Relaxed point defects in Ru4Si5Ge (Pca21)

Each is one defect in a periodic cell, named by the atoms that it adds and removes. Nearby atoms may have rearranged, and its site needn't be the most stable one. Unless it was free, the lattice is the bulk crystal's, which may come from another functional.

P in place of one Si atom (Ge8PRu32Si39, charge -1), loosely relaxed in r2SCAN:
80
Lattice="-9.0258 0 5.5691 -9.0258 0 -5.5691 0 -11.1073 0" pbc="T T T"
Si -8.599 -7.491 -5.225
Ru -10.596 -8.349 -4.181
Ru -10.915 -2.845 -4.22
Ru -9.52 -0.118 -4.246
Ru -9.586 -5.511 -4.098
Si -12.388 -9.638 -3.377
Si -11.836 -4.801 -3.253
P -7.819 -1.592 -3.25
Si -7.328 -6.291 -3.242
Si -8.625 -9.152 -3.116
Si -13.961 -7.496 -2.454
Si -4.931 -7.48 -2.458
Si -9.434 -3.615 -2.427
Ge -6.204 -10.43 -2.291
Ge -10.735 -0.707 -2.276
Si -10.321 -6.872 -2.21
Si -5.712 -4.026 -2.243
Ru -8.464 -11.088 -1.499
Ru -3.961 -0.07 -1.489
Ru -13 -0.046 -1.512
Ru -11.955 -8.329 -1.399
Ru -7.13 -8.295 -1.43
Ru -2.932 -8.337 -1.39
Ru -11.622 -2.837 -1.438
Ru -2.662 -2.827 -1.435
Ru -8.48 -5.618 -1.295
Ru -12.981 -5.521 -1.322
Ru -3.933 -5.512 -1.328
Ru -7.508 -2.791 -1.23
Si -14.774 -1.388 -0.66
Si -10.184 -9.658 -0.589
Si -1.19 -9.708 -0.564
Si -5.608 -1.563 -0.581
Si -15.229 -6.342 -0.473
Si -6.195 -6.297 -0.517
Si -10.718 -4.796 -0.47
Si -1.683 -4.77 -0.472
Si -13.916 -9.124 -0.324
Si -4.9 -9.147 -0.342
Si -9.448 -1.991 -0.285
Si -8.59 -7.504 0.337
Si -13.11 -3.614 0.292
Si -4.076 -3.635 0.36
Ge -16.331 -10.412 0.502
Ge -7.298 -10.42 0.486
Ge -11.819 -0.692 0.478
Ge -2.786 -0.712 0.515
Si -12.221 -6.849 0.58
Si -3.18 -6.846 0.571
Si -16.681 -4.274 0.554
Si -7.655 -4.325 0.624
Ru -15.069 -2.713 1.215
Ru -5.041 -11.062 1.291
Ru -14.049 -11.021 1.263
Ru -9.555 -0.057 1.293
Ru -15.427 -8.271 1.355
Ru -10.598 -8.331 1.388
Ru -6.389 -8.302 1.355
Ru -10.953 -2.822 1.363
Ru -6.063 -2.799 1.43
Ru -14.119 -5.583 1.469
Ru -5.085 -5.61 1.47
Ru -9.592 -5.527 1.477
Si -12.35 -9.659 2.204
Si -7.82 -1.445 2.18
Si -7.338 -6.358 2.32
Si -11.868 -4.787 2.291
Si -13.149 -1.965 2.394
Si -8.646 -9.142 2.461
Si -4.118 -1.978 2.472
Si -9.464 -3.629 3.1
Ge -6.222 -10.379 3.263
Ge -10.736 -0.724 3.277
Si -10.37 -6.84 3.369
Si -5.84 -4.268 3.374
Ru -8.481 -11.066 4.073
Ru -7.145 -8.288 4.139
Ru -7.481 -2.792 4.133
Ru -8.466 -5.611 4.248
Si -9.417 -2.002 5.226

P in place of one Si atom (Ge8PRu32Si39, atomic moments summing to 0.9 μB), loosely relaxed in r2SCAN:
80
Lattice="-9.0258 0 5.5691 -9.0258 0 -5.5691 0 -11.1073 0" pbc="T T T"
Si -8.612 -7.489 -5.244
Ru -9.552 -0.048 -4.264
Ru -10.59 -8.319 -4.169
Ru -10.912 -2.824 -4.216
Ru -9.581 -5.504 -4.097
Si -12.35 -9.654 -3.361
Si -7.809 -1.415 -3.359
Si -7.35 -6.318 -3.29
Si -11.861 -4.784 -3.27
Si -8.633 -9.113 -3.089
Si -13.958 -7.48 -2.453
Si -4.906 -7.482 -2.482
Si -9.441 -3.611 -2.456
Ge -6.215 -10.357 -2.276
Ge -10.734 -0.703 -2.286
Si -10.345 -6.832 -2.198
Si -5.836 -4.267 -2.208
Ru -8.485 -11.027 -1.48
Ru -13 -0.047 -1.482
Ru -3.973 -0.048 -1.48
Ru -11.964 -8.315 -1.393
Ru -2.946 -8.317 -1.388
Ru -7.119 -8.23 -1.4
Ru -11.639 -2.817 -1.426
Ru -7.446 -2.775 -1.398
Ru -2.632 -2.818 -1.43
Ru -8.43 -5.592 -1.305
Ru -12.961 -5.502 -1.313
Ru -3.917 -5.514 -1.326
Si -10.238 -9.671 -0.571
Si -1.198 -9.663 -0.571
Si -14.74 -1.422 -0.578
Si -5.699 -1.433 -0.581
Si -15.225 -6.312 -0.497
P -6.179 -6.28 -0.507
Si -10.711 -4.779 -0.475
Si -1.686 -4.757 -0.462
Si -13.916 -9.125 -0.316
Si -4.884 -9.136 -0.307
Si -9.408 -1.953 -0.335
Si -13.115 -3.605 0.326
Si -4.093 -3.618 0.336
Si -8.61 -7.486 0.36
Ge -16.34 -10.377 0.506
Ge -7.316 -10.38 0.513
Ge -11.83 -0.717 0.504
Ge -2.798 -0.71 0.509
Si -12.242 -6.853 0.583
Si -3.179 -6.837 0.589
Si -16.698 -4.272 0.573
Si -7.817 -4.144 0.6
Ru -5.048 -11.054 1.306
Ru -14.073 -11.047 1.305
Ru -9.562 -0.045 1.304
Ru -15.417 -8.277 1.364
Ru -10.606 -8.314 1.397
Ru -6.394 -8.281 1.366
Ru -5.119 -5.618 1.446
Ru -15.103 -2.77 1.388
Ru -10.898 -2.816 1.354
Ru -6.091 -2.782 1.386
Ru -14.126 -5.581 1.45
Ru -9.586 -5.5 1.471
Si -12.32 -9.685 2.214
Si -7.826 -1.426 2.209
Si -7.351 -6.325 2.324
Si -11.863 -4.76 2.3
Si -8.658 -9.12 2.481
Si -13.163 -1.97 2.47
Si -4.135 -1.976 2.469
Si -9.457 -3.601 3.139
Ge -6.221 -10.379 3.288
Si -5.835 -4.264 3.347
Ge -10.728 -0.717 3.296
Si -10.4 -6.801 3.368
Ru -8.489 -11.044 4.09
Ru -7.144 -8.274 4.147
Ru -7.45 -2.776 4.172
Ru -8.48 -5.587 4.254
Si -9.386 -1.969 5.27

P in place of one Si atom (Ge16PRu64Si79, charge +1), relaxed in r2SCAN:
160
Lattice="9.0258 -11.1073 0 9.0258 11.1073 0 9.0258 0 11.1382" pbc="T T T"
Si 9.448 -7.496 0.327
Si 4.931 -3.614 0.328
Si 13.945 -3.607 0.336
Si 9.442 3.613 0.328
Ge 6.23 -0.712 0.51
Ge 15.252 -0.707 0.495
Ge 1.711 0.713 0.499
Ge 10.749 0.733 0.478
Si 10.36 -4.277 0.564
Si 5.845 4.27 0.577
Si 14.868 4.267 0.575
Si 10.352 6.836 0.576
Ru 8.537 -0.099 1.322
Ru 17.517 -0.054 1.299
Ru 3.98 0.053 1.302
Ru 13.012 0.059 1.299
Ru 11.662 -8.281 1.354
Ru 7.132 -2.828 1.35
Ru 16.159 -2.824 1.352
Ru 11.92 -2.745 1.411
Ru 7.446 2.768 1.391
Ru 11.657 2.824 1.36
Ru 16.476 2.784 1.388
Ru 11.957 8.322 1.389
Ru 12.969 -5.579 1.467
Ru 8.467 -5.512 1.465
Ru 12.975 5.513 1.465
Ru 8.457 5.588 1.465
Si 14.73 1.448 2.204
Si 5.673 1.46 2.208
Si 10.209 9.662 2.204
Si 10.706 -6.344 2.314
Si 6.193 -4.775 2.31
Si 15.22 -4.766 2.318
P 10.234 -1.426 2.254
Si 10.709 4.771 2.315
Si 4.884 -1.98 2.466
Si 13.917 -1.97 2.46
Si 9.405 1.986 2.461
Si 18.426 1.975 2.464
Si 13.113 -7.492 3.12
Si 8.581 -3.622 3.116
Si 17.625 -3.612 3.114
Si 13.118 3.616 3.118
Ge 11.824 -10.394 3.284
Ge 7.304 -0.709 3.29
Ge 16.34 -0.713 3.286
Ge 11.849 0.742 3.285
Si 12.185 -4.29 3.37
Si 7.692 4.269 3.364
Si 16.723 4.27 3.36
Si 12.204 6.836 3.36
Ru 10.902 -8.282 4.138
Ru 6.397 -2.826 4.137
Ru 10.594 -2.76 4.149
Ru 15.415 -2.823 4.136
Ru 5.045 -0.055 4.084
Ru 14.068 -0.052 4.084
Ru 9.578 0.037 4.068
Ru 18.583 0.053 4.085
Ru 10.901 2.826 4.14
Ru 9.59 -5.584 4.25
Ru 14.092 -5.514 4.25
Ru 6.093 2.78 4.175
Ru 15.118 2.784 4.175
Ru 9.583 5.516 4.249
Ru 10.601 8.323 4.173
Ru 14.098 5.593 4.25
Si 12.368 -1.451 5.001
Si 7.852 1.447 4.987
Si 16.869 1.447 4.991
Si 12.349 9.662 4.989
Si 11.851 -6.346 5.107
Si 16.362 -4.766 5.098
Si 11.85 4.769 5.101
Si 16.36 6.335 5.104
Si 17.674 -1.976 5.248
Si 13.162 -9.132 5.251
Si 8.643 -1.98 5.258
Si 13.172 1.981 5.261
Si 13.962 -3.616 5.902
Si 9.448 3.615 5.902
Si 18.473 3.612 5.903
Si 13.958 7.493 5.9
Si 14.87 -6.838 6.146
Si 10.354 -4.272 6.148
Si 19.381 -4.27 6.144
Ge 6.223 -0.711 6.071
Ge 15.251 -0.711 6.07
Ge 10.741 0.712 6.064
Ge 19.762 0.713 6.069
Si 14.871 4.269 6.148
Ru 16.168 -2.825 6.919
Ru 8.495 -0.057 6.862
Ru 17.519 -0.055 6.872
Ru 13.007 0.052 6.872
Ru 22.031 0.053 6.867
Ru 11.66 2.821 6.923
Ru 20.684 2.823 6.925
Ru 16.167 8.282 6.924
Ru 16.475 -8.327 6.956
Ru 12.977 -5.592 7.036
Ru 17.489 -5.516 7.032
Ru 11.956 -2.785 6.952
Ru 20.984 -2.784 6.959
Ru 16.474 2.782 6.961
Ru 12.977 5.513 7.036
Ru 17.489 5.592 7.035
Si 14.722 -9.659 7.772
Si 10.213 -1.444 7.776
Si 19.236 -1.448 7.773
Si 14.726 1.445 7.778
Si 15.224 -4.77 7.884
Si 10.712 4.765 7.883
Si 19.736 4.766 7.886
Si 15.221 6.338 7.887
Si 13.913 -1.977 8.033
Si 22.939 -1.976 8.029
Si 9.402 1.974 8.032
Si 18.425 1.972 8.036
Si 17.631 -3.62 8.677
Si 13.119 3.611 8.686
Si 22.142 3.613 8.685
Si 17.624 7.494 8.688
Ge 20.853 0.715 8.847
Si 16.72 -6.842 8.927
Si 12.205 -4.272 8.93
Si 21.23 -4.272 8.926
Ge 16.338 -0.715 8.852
Ge 11.829 0.711 8.856
Si 16.717 4.267 8.932
Ge 16.34 10.394 8.851
Ru 23.099 -0.052 9.65
Ru 15.115 -8.324 9.742
Ru 10.601 -2.785 9.742
Ru 15.419 -2.828 9.703
Ru 19.631 -2.787 9.748
Ru 14.078 -0.055 9.66
Ru 18.585 0.041 9.66
Ru 9.559 0.051 9.652
Ru 10.906 2.82 9.707
Ru 15.117 2.779 9.749
Ru 19.929 2.818 9.712
Ru 15.407 8.286 9.709
Ru 18.612 -5.596 9.817
Ru 14.097 -5.516 9.819
Ru 18.608 5.513 9.821
Ru 14.094 5.595 9.822
Si 21.381 -1.441 10.545
Si 16.868 -9.66 10.555
Si 12.354 -1.447 10.559
Si 16.865 1.43 10.566
Si 20.879 -6.343 10.667
Si 16.362 -4.774 10.666
Si 20.875 4.767 10.668
Si 16.359 6.342 10.669
Si 17.656 -1.997 10.795
Si 13.161 1.974 10.816
Si 22.191 1.978 10.818
Si 17.672 9.131 10.819
